Relaxed crystal structures

B2F4 (P21/c), relaxed in r2SCAN+rVV10:
{"group": "P2_1/c", "cell": {"a": 4.651, "b": 6.267, "c": 6.312, "beta": 125.81}, "sites": [["B", "4e", 0.1525, 0.0681, 0.1393], ["F", "4e", 0.0534, 0.2111, 0.2401], ["F", "4e", 0.4967, 0.0371, 0.2675]]}

NaGeB3 (R-3m), relaxed in r2SCAN+rVV10:
{"group": "R-3m", "cell": {"a": 5.112, "c": 16.234}, "sites": [["B", "18h", 0.1139, 0.8861, 0.0439], ["Ge", "6c", 0, 0, 0.4249], ["Na", "6c", 0, 0, 0.2224]]}

NaSnB3 (R-3m), relaxed in r2SCAN:
{"group": "R-3m", "cell": {"a": 5.372, "c": 18.359}, "sites": [["B", "18h", 0.1076, 0.8924, 0.0392], ["Sn", "6c", 0, 0, 0.4236], ["Na", "6c", 0, 0, 0.248]]}

NaGeB3 (Cmcm), relaxed in r2SCAN+rVV10:
{"group": "Cmcm", "cell": {"a": 4.191, "b": 11.628, "c": 10.152}, "sites": [["Na", "4a", 0, 0, 0], ["Na", "4c", 0, 0.2095, 0.25], ["Ge", "8f", 0, 0.3143, 0.5025], ["B", "8f", 0, 0.4234, 0.1645], ["B", "8f", 0, 0.4268, 0.6653], ["B", "8g", 0.2012, 0.9965, 0.25]]}

NaGeB3 (Amm2), relaxed in r2SCAN+rVV10:
{"group": "Amm2", "cell": {"a": 5.077, "b": 4.191, "c": 11.636}, "sites": [["B", "4c", 0.1699, 0, 0.4234], ["B", "4c", 0.1703, 0, 0.5732], ["B", "4d", 0, 0.2988, 0.4967], ["Na", "2a", 0, 0, 0.2083], ["Na", "2b", 0.5, 0, -0.0061], ["Ge", "2b", 0.5, 0, 0.3143], ["Ge", "2b", 0.5, 0, 0.6855]]}
